Relaxed structures from a DFT study of the etch step *Zn + *OH + HF(g) → *Zn-F + H2O(g) (HF turning OH into H2O) on hydroxylated wurtzite ZnO(0001), with 5.6 bridging OH per nm²

They can include metastable forms and reference structures, such as a clean host or a free molecule. Learned potentials proposed many of the starting structures, and made any amorphous part.

A slab (FH11O53Zn48), relaxed in r2SCAN+rVV10 with the first 54 atoms held:
113
Lattice="11.174 0 0 -5.587 9.677 0 0 0 27.5" pbc="T T F"
H 0.863 1.576 6
H 6.45 1.576 6
H 0.863 4.802 6
H 6.45 4.801 6
H 0.863 8.027 6
H 6.45 8.027 6
O 0.86 1.577 6.964
O 6.447 1.577 6.964
O 3.672 3.197 6.997
O 9.259 3.197 6.997
O 0.86 4.803 6.964
O 6.447 4.803 6.964
O -1.915 6.423 6.997
O 3.672 6.423 6.997
O 0.86 8.028 6.964
O 6.447 8.029 6.964
O -1.915 9.648 6.997
O 3.672 9.649 6.997
Zn 4.475 1.585 7.592
Zn 10.062 1.585 7.592
Zn 1.898 3.19 7.625
Zn 7.486 3.19 7.625
Zn -1.112 4.81 7.592
Zn 4.475 4.81 7.592
Zn -3.689 6.416 7.625
Zn 1.899 6.416 7.625
Zn -1.112 8.036 7.592
Zn 4.475 8.036 7.592
Zn -3.689 9.642 7.625
Zn 1.898 9.642 7.625
O 4.606 1.587 9.586
O 10.193 1.587 9.586
O 1.751 3.179 9.559
O 7.339 3.179 9.559
O -0.981 4.812 9.586
O 4.606 4.812 9.586
O 1.752 6.405 9.559
O 7.339 6.405 9.559
O -0.981 8.038 9.586
O 4.606 8.038 9.586
O -3.836 9.63 9.559
O 1.751 9.63 9.559
Zn 3.638 3.2 10.166
Zn 9.225 3.2 10.166
Zn -1.949 6.425 10.166
Zn 3.638 6.425 10.166
Zn -1.949 9.651 10.166
Zn 3.638 9.651 10.166
Zn 0.864 1.565 10.272
Zn 6.451 1.565 10.272
Zn 0.864 4.791 10.272
Zn 6.451 4.79 10.272
Zn 0.864 8.016 10.272
Zn 6.451 8.016 10.272
O 3.566 3.185 12.127
O -1.997 6.428 12.141
O 3.605 6.412 12.13
O -1.981 9.63 12.11
O 3.616 9.665 12.14
O 0.914 1.572 12.23
O 6.449 1.551 12.209
O 9.184 3.175 12.167
O 0.893 4.824 12.235
O 6.426 4.817 12.224
O 6.471 7.987 12.211
O 0.876 8.062 12.23
Zn 4.533 1.574 12.711
Zn 10.203 1.559 12.731
Zn -1.019 4.827 12.656
Zn 4.569 8.03 12.685
Zn 4.519 4.777 12.758
Zn -1.033 8.047 12.754
Zn 7.291 3.185 12.855
Zn 1.8 6.464 12.902
Zn -3.78 9.595 12.897
Zn 1.782 3.198 12.98
Zn 7.369 6.396 12.972
Zn 1.805 9.659 12.959
O 4.533 1.562 14.616
O -1.04 4.775 14.62
O 4.55 8.042 14.609
O -0.894 1.639 14.713
O 4.427 4.725 14.687
O -1.055 8.036 14.685
O 7.314 3.183 14.849
O -3.765 9.464 14.839
O 7.481 0.039 14.946
Zn 9.191 3.163 14.911
O 1.823 6.555 14.906
O 1.687 3.277 14.979
O 7.398 6.32 14.969
Zn -1.864 6.406 15.347
Zn 3.733 6.424 15.303
Zn 9.39 0.001 15.351
Zn 0.764 4.955 15.388
Zn 3.69 0.014 15.47
Zn 3.633 3.064 15.51
Zn 6.296 7.964 15.545
Zn 0.722 8.123 15.546
Zn 0.958 1.428 15.581
Zn 6.263 1.578 15.564
Zn 6.208 4.762 15.585
O 5.397 3.173 16.726
O -0.26 6.236 16.692
O 5.289 6.436 16.692
O -0.164 9.604 16.712
O 5.373 9.675 16.701
F 2.69 1.531 16.756
H -0.339 6.128 17.643
H 5.168 6.456 17.645
H 10.9 0.003 17.66
H 5.29 3.121 17.679
H -0.275 9.621 17.666

A slab (FH11O53Zn48), relaxed in r2SCAN+rVV10 with the first 54 atoms held:
113
Lattice="11.174 0 0 -5.587 9.677 0 0 0 27.5" pbc="T T F"
H 0.863 1.576 6
H 6.45 1.576 6
H 0.863 4.802 6
H 6.45 4.801 6
H 0.863 8.027 6
H 6.45 8.027 6
O 0.86 1.577 6.964
O 6.447 1.577 6.964
O 3.672 3.197 6.997
O 9.259 3.197 6.997
O 0.86 4.803 6.964
O 6.447 4.803 6.964
O -1.915 6.423 6.997
O 3.672 6.423 6.997
O 0.86 8.028 6.964
O 6.447 8.029 6.964
O -1.915 9.648 6.997
O 3.672 9.649 6.997
Zn 4.475 1.585 7.592
Zn 10.062 1.585 7.592
Zn 1.898 3.19 7.625
Zn 7.486 3.19 7.625
Zn -1.112 4.81 7.592
Zn 4.475 4.81 7.592
Zn -3.689 6.416 7.625
Zn 1.899 6.416 7.625
Zn -1.112 8.036 7.592
Zn 4.475 8.036 7.592
Zn -3.689 9.642 7.625
Zn 1.898 9.642 7.625
O 4.606 1.587 9.586
O 10.193 1.587 9.586
O 1.751 3.179 9.559
O 7.339 3.179 9.559
O -0.981 4.812 9.586
O 4.606 4.812 9.586
O 1.752 6.405 9.559
O 7.339 6.405 9.559
O -0.981 8.038 9.586
O 4.606 8.038 9.586
O -3.836 9.63 9.559
O 1.751 9.63 9.559
Zn 3.638 3.2 10.166
Zn 9.225 3.2 10.166
Zn -1.949 6.425 10.166
Zn 3.638 6.425 10.166
Zn -1.949 9.651 10.166
Zn 3.638 9.651 10.166
Zn 0.864 1.565 10.272
Zn 6.451 1.565 10.272
Zn 0.864 4.791 10.272
Zn 6.451 4.79 10.272
Zn 0.864 8.016 10.272
Zn 6.451 8.016 10.272
O 3.601 3.175 12.118
O 9.216 3.207 12.127
O 3.605 6.384 12.131
O -1.99 6.458 12.147
O 3.579 9.649 12.149
O -2.009 9.653 12.124
O 0.866 1.588 12.201
O 6.501 1.577 12.24
O 0.885 4.791 12.214
O 6.465 4.815 12.229
O 6.437 7.981 12.208
O 0.872 8.031 12.267
Zn 4.57 1.578 12.685
Zn 10.154 1.582 12.737
Zn -1.02 4.836 12.693
Zn 4.558 4.766 12.747
Zn 4.539 8.019 12.698
Zn -1.049 8.07 12.757
Zn 1.798 3.174 12.939
Zn 7.407 3.224 12.894
Zn 1.798 6.385 12.903
Zn -3.861 9.624 12.854
Zn 7.374 6.415 12.973
Zn 1.787 9.64 12.974
O 4.639 1.511 14.609
O -1.022 4.909 14.624
O 4.445 7.992 14.625
O 10.148 1.585 14.664
O 4.527 4.67 14.678
O -1.079 8.197 14.724
O -3.957 9.556 14.789
O 1.813 3.181 14.889
O 7.491 3.279 14.883
O 1.818 6.353 14.908
O 7.403 6.42 14.974
O 1.758 9.639 15.083
Zn 3.482 0.098 15.249
Zn -1.777 3.245 15.307
Zn 3.732 6.322 15.305
Zn 6.404 1.716 15.383
Zn -1.86 6.502 15.358
Zn 0.744 7.929 15.412
Zn 3.745 9.651 15.356
Zn 3.699 3.023 15.481
Zn 0.736 4.749 15.511
Zn 6.29 4.797 15.58
Zn 6.215 8.002 15.551
Zn 0.797 1.551 15.671
F 2.846 1.39 16.715
O 5.488 3.068 16.695
O -0.235 3.269 16.695
O 5.291 6.368 16.692
O -0.257 6.605 16.707
O 5.303 9.609 16.718
H 5.383 2.923 17.639
H -0.347 3.359 17.645
H 5.172 6.366 17.645
H -0.358 6.727 17.654
H 5.211 9.581 17.674

A slab (FH11O53Zn48), relaxed in r2SCAN+rVV10 with the first 54 atoms held:
113
Lattice="11.174 0 0 -5.587 9.677 0 0 0 27.5" pbc="T T F"
H 0.863 1.576 6
H 6.45 1.576 6
H 0.863 4.802 6
H 6.45 4.802 6
H 0.863 8.027 6
H 6.45 8.027 6
O 0.86 1.577 6.964
O 6.447 1.577 6.964
O 3.672 3.197 6.997
O 9.259 3.197 6.997
O 0.86 4.803 6.964
O 6.447 4.803 6.964
O -1.915 6.423 6.997
O 3.672 6.423 6.997
O 0.86 8.028 6.964
O 6.447 8.029 6.964
O -1.915 9.648 6.997
O 3.672 9.648 6.997
Zn 4.475 1.585 7.592
Zn 10.062 1.585 7.592
Zn 1.898 3.19 7.626
Zn 7.486 3.19 7.626
Zn -1.112 4.81 7.592
Zn 4.475 4.81 7.592
Zn -3.688 6.416 7.626
Zn 1.898 6.416 7.626
Zn -1.112 8.036 7.592
Zn 4.475 8.036 7.592
Zn -3.688 9.642 7.626
Zn 1.898 9.642 7.626
O 4.606 1.587 9.586
O 10.193 1.587 9.586
O 1.752 3.179 9.559
O 7.339 3.179 9.559
O -0.981 4.812 9.586
O 4.606 4.812 9.586
O 1.752 6.405 9.559
O 7.339 6.405 9.559
O -0.981 8.038 9.586
O 4.606 8.038 9.586
O -3.836 9.63 9.559
O 1.752 9.63 9.559
Zn 3.638 3.2 10.166
Zn 9.225 3.2 10.166
Zn -1.949 6.425 10.166
Zn 3.638 6.425 10.166
Zn -1.949 9.651 10.166
Zn 3.638 9.651 10.166
Zn 0.864 1.565 10.272
Zn 6.451 1.565 10.272
Zn 0.864 4.791 10.272
Zn 6.451 4.79 10.272
Zn 0.864 8.016 10.272
Zn 6.451 8.016 10.272
O 3.582 3.194 12.125
O 9.175 3.196 12.127
O -2.005 6.417 12.125
O 3.587 6.416 12.127
O -2.01 9.644 12.124
O 3.575 9.645 12.132
O 0.882 1.575 12.23
O 6.478 1.573 12.233
O 0.888 4.797 12.228
O 6.474 4.804 12.228
O 0.892 8.026 12.233
O 6.469 8.025 12.23
Zn 4.556 1.581 12.664
Zn 10.141 1.58 12.682
Zn -1.027 4.809 12.682
Zn 4.559 4.804 12.683
Zn -1.03 8.031 12.663
Zn 4.553 8.033 12.682
Zn 1.782 3.185 12.958
Zn 7.372 3.194 12.95
Zn 1.786 6.407 12.952
Zn 7.369 6.416 12.959
Zn -3.815 9.638 12.953
Zn 1.778 9.638 12.971
O 4.532 1.573 14.589
O 10.109 1.58 14.609
O -1.044 4.822 14.609
O 4.543 4.791 14.61
O -1.055 8.038 14.587
O 4.521 8.032 14.609
O 1.804 3.178 14.963
O 7.396 3.206 14.953
O 1.807 6.397 14.955
O 7.389 6.424 14.963
O -3.803 9.639 14.959
O 1.776 9.64 15.003
Zn 3.718 3.18 15.315
Zn 9.309 3.206 15.309
Zn -1.87 6.432 15.314
Zn 3.721 6.406 15.311
Zn -1.884 9.644 15.267
Zn 3.707 9.644 15.326
Zn 6.26 1.591 15.539
Zn 0.671 8.014 15.543
Zn 0.671 1.576 15.57
Zn 0.687 4.8 15.568
Zn 6.274 4.805 15.567
Zn 6.257 8.029 15.57
O 5.296 3.134 16.682
O -0.297 3.215 16.691
O 5.287 6.403 16.692
O -0.292 6.484 16.684
F -0.388 9.643 16.698
O 5.272 9.647 16.699
H 5.169 3.017 17.627
H -0.425 3.237 17.643
H 5.16 6.394 17.644
H -0.423 6.615 17.627
H 5.15 9.651 17.652

A slab (FH11O53Zn48), relaxed in r2SCAN+rVV10 with the first 54 atoms held:
113
Lattice="11.174 0 0 -5.587 9.677 0 0 0 27.5" pbc="T T F"
H 0.86 1.58 6
H 6.45 1.58 6
H 0.86 4.8 6
H 6.45 4.8 6
H 0.86 8.03 6
H 6.45 8.03 6
O 0.86 1.58 6.96
O 6.45 1.58 6.96
O 3.67 3.2 7
O 9.26 3.2 7
O 0.86 4.8 6.96
O 6.45 4.8 6.96
O -1.92 6.42 7
O 3.67 6.42 7
O 0.86 8.03 6.96
O 6.45 8.03 6.96
O -1.92 9.65 7
O 3.67 9.65 7
Zn 4.48 1.58 7.59
Zn 10.06 1.58 7.59
Zn 1.9 3.19 7.63
Zn 7.49 3.19 7.63
Zn -1.11 4.81 7.59
Zn 4.48 4.81 7.59
Zn -3.69 6.42 7.63
Zn 1.9 6.42 7.63
Zn -1.11 8.04 7.59
Zn 4.48 8.04 7.59
Zn -3.69 9.64 7.63
Zn 1.9 9.64 7.63
O 4.61 1.59 9.59
O 10.19 1.59 9.59
O 1.75 3.18 9.56
O 7.34 3.18 9.56
O -0.98 4.81 9.59
O 4.61 4.81 9.59
O 1.75 6.4 9.56
O 7.34 6.4 9.56
O -0.98 8.04 9.59
O 4.61 8.04 9.59
O -3.84 9.63 9.56
O 1.75 9.63 9.56
Zn 3.64 3.2 10.17
Zn 9.22 3.2 10.17
Zn -1.95 6.43 10.17
Zn 3.64 6.43 10.17
Zn -1.95 9.65 10.17
Zn 3.64 9.65 10.17
Zn 0.86 1.56 10.27
Zn 6.45 1.56 10.27
Zn 0.86 4.79 10.27
Zn 6.45 4.79 10.27
Zn 0.86 8.02 10.27
Zn 6.45 8.02 10.27
O 3.576 3.192 12.135
O 9.164 3.192 12.128
O -2.004 6.42 12.128
O 3.588 6.422 12.129
O -2 9.641 12.129
O 3.582 9.642 12.127
O 0.891 1.574 12.232
O 6.47 1.573 12.229
O 0.892 4.8 12.233
O 6.47 4.802 12.229
O 0.888 8.031 12.227
O 6.476 8.023 12.228
Zn 4.555 1.58 12.684
Zn 10.144 1.579 12.665
Zn -1.029 4.806 12.664
Zn 4.555 4.805 12.683
Zn -1.027 8.029 12.685
Zn 4.562 8.035 12.685
Zn 1.777 3.187 12.969
Zn 7.358 3.188 12.953
Zn 1.785 6.421 12.951
Zn 7.369 6.41 12.96
Zn -3.802 9.632 12.954
Zn 1.782 9.642 12.961
O 4.523 1.577 14.611
O 10.119 1.583 14.59
O -1.054 4.797 14.589
O 4.523 4.804 14.61
O -1.044 8.015 14.611
O 4.544 8.044 14.611
O 1.778 3.19 15.001
O 7.373 3.19 14.959
O 1.809 6.433 14.954
O 7.39 6.406 14.964
O -3.779 9.624 14.957
O 1.803 9.651 14.966
Zn 3.708 3.19 15.323
Zn 9.292 3.191 15.265
Zn -1.869 6.404 15.316
Zn 3.722 6.429 15.31
Zn -1.865 9.629 15.312
Zn 3.717 9.654 15.318
Zn 0.673 1.564 15.543
Zn 0.674 4.817 15.54
Zn 6.258 1.58 15.572
Zn 6.259 4.802 15.571
Zn 0.687 8.031 15.571
Zn 6.275 8.026 15.571
O 10.882 0.024 16.686
F -0.384 3.189 16.697
O 5.276 3.189 16.699
O -0.29 6.357 16.683
O 5.289 6.433 16.693
O -0.3 9.622 16.694
H 10.754 0.146 17.63
H -0.418 6.238 17.628
H 5.162 6.449 17.645
H -0.427 9.605 17.646
H 5.156 3.188 17.652

A slab (FH11O53Zn48), relaxed in r2SCAN+rVV10 with the first 54 atoms held:
113
Lattice="11.174 0 0 -5.587 9.677 0 0 0 27.5" pbc="T T F"
H 0.863 1.576 6
H 6.45 1.576 6
H 0.863 4.802 6
H 6.45 4.801 6
H 0.863 8.027 6
H 6.45 8.027 6
O 0.86 1.577 6.964
O 6.447 1.577 6.964
O 3.672 3.197 6.997
O 9.259 3.197 6.997
O 0.86 4.803 6.964
O 6.447 4.803 6.964
O -1.915 6.423 6.997
O 3.672 6.423 6.997
O 0.86 8.028 6.964
O 6.447 8.029 6.964
O -1.915 9.648 6.997
O 3.672 9.649 6.997
Zn 4.475 1.585 7.592
Zn 10.062 1.585 7.592
Zn 1.898 3.19 7.625
Zn 7.486 3.19 7.625
Zn -1.112 4.81 7.592
Zn 4.475 4.81 7.592
Zn -3.689 6.416 7.625
Zn 1.899 6.416 7.625
Zn -1.112 8.036 7.592
Zn 4.475 8.036 7.592
Zn -3.689 9.642 7.625
Zn 1.898 9.642 7.625
O 4.606 1.587 9.586
O 10.193 1.587 9.586
O 1.751 3.179 9.559
O 7.339 3.179 9.559
O -0.981 4.812 9.586
O 4.606 4.812 9.586
O 1.752 6.405 9.559
O 7.339 6.405 9.559
O -0.981 8.038 9.586
O 4.606 8.038 9.586
O -3.836 9.63 9.559
O 1.751 9.63 9.559
Zn 3.638 3.2 10.166
Zn 9.225 3.2 10.166
Zn -1.949 6.425 10.166
Zn 3.638 6.425 10.166
Zn -1.949 9.651 10.166
Zn 3.638 9.651 10.166
Zn 0.864 1.565 10.272
Zn 6.451 1.565 10.272
Zn 0.864 4.791 10.272
Zn 6.451 4.79 10.272
Zn 0.864 8.016 10.272
Zn 6.451 8.016 10.272
O 3.607 3.207 12.11
O 9.204 3.172 12.139
O -1.983 6.426 12.13
O 3.59 6.408 12.141
O -2.021 9.651 12.127
O 0.914 1.578 12.23
O 6.45 1.598 12.208
O 0.884 4.84 12.21
O 6.464 4.765 12.231
O 0.84 8.009 12.225
O 6.479 8.003 12.235
O 3.596 9.662 12.166
Zn 4.533 1.586 12.711
Zn 10.203 1.601 12.73
Zn -1.019 4.809 12.685
Zn 4.567 8.009 12.655
Zn 4.554 4.79 12.756
Zn -1.067 8.06 12.758
Zn 1.807 3.233 12.897
Zn 7.386 6.364 12.904
Zn 1.706 9.641 12.854
Zn 7.393 3.167 12.957
Zn 1.783 6.43 12.973
Zn -3.805 9.629 12.979
O 4.534 1.594 14.616
O -1.037 4.791 14.609
O 4.546 8.06 14.617
O 10.281 1.517 14.712
O 4.534 4.799 14.687
O -1.16 8.107 14.687
O 1.824 3.367 14.839
O 1.728 9.646 14.849
O 7.484 3.112 14.943
O 7.408 6.276 14.908
Zn 3.604 9.672 14.912
O 1.813 6.51 14.97
O -3.9 9.554 14.978
Zn -1.855 6.409 15.303
Zn -1.781 3.155 15.351
Zn 3.726 6.429 15.352
Zn 6.348 7.877 15.389
Zn 3.634 0.092 15.51
Zn 3.691 3.142 15.471
Zn 6.312 4.701 15.539
Zn 0.71 4.868 15.546
Zn 6.265 1.574 15.564
Zn 0.959 1.726 15.578
Zn 0.621 8.069 15.586
O -0.213 3.157 16.7
O 5.427 3.228 16.71
O -0.297 6.395 16.692
O 5.32 6.608 16.696
O -0.188 9.657 16.727
F 2.692 1.623 16.755
H -0.416 6.375 17.645
H 5.234 6.729 17.645
H 5.289 0.034 17.679
H -0.272 3.151 17.659
H 5.319 3.22 17.665
